Relaxed structures from a DFT study of gaseous AlOF2; name: difluorooxoaluminium

They can include metastable forms and fragments. An ion may have rearranged or come apart. Learned potentials proposed many of the starting structures.

The neutral form of AlOF2 (1 Al, 2 F and 1 O atoms, doublet), relaxed in ωB97X-D3(BJ):
4
pbc="F F F"
Al -0.017 -0.022 -0.022
O 0.806 1.036 1.071
F -0.119 -1.616 0.337
F -0.67 0.603 -1.386

The cation of AlOF2 (1 Al, 2 F and 1 O atoms, charge +1, triplet), relaxed in ωB97X-D3(BJ):
4
pbc="F F F"
Al 0.028 0.269 0.214
O -0.137 -1.322 -1.061
F -1.493 0.491 0.665
F 1.602 0.562 0.182

The anion of AlOF2 (1 Al, 2 F and 1 O atoms, charge -1, singlet), relaxed in ωB97X-D3(BJ):
4
pbc="F F F"
Al 0.058 0.074 0.074
O 0.852 1.078 1.081
F 0.03 -1.625 0.086
F -0.94 0.473 -1.242
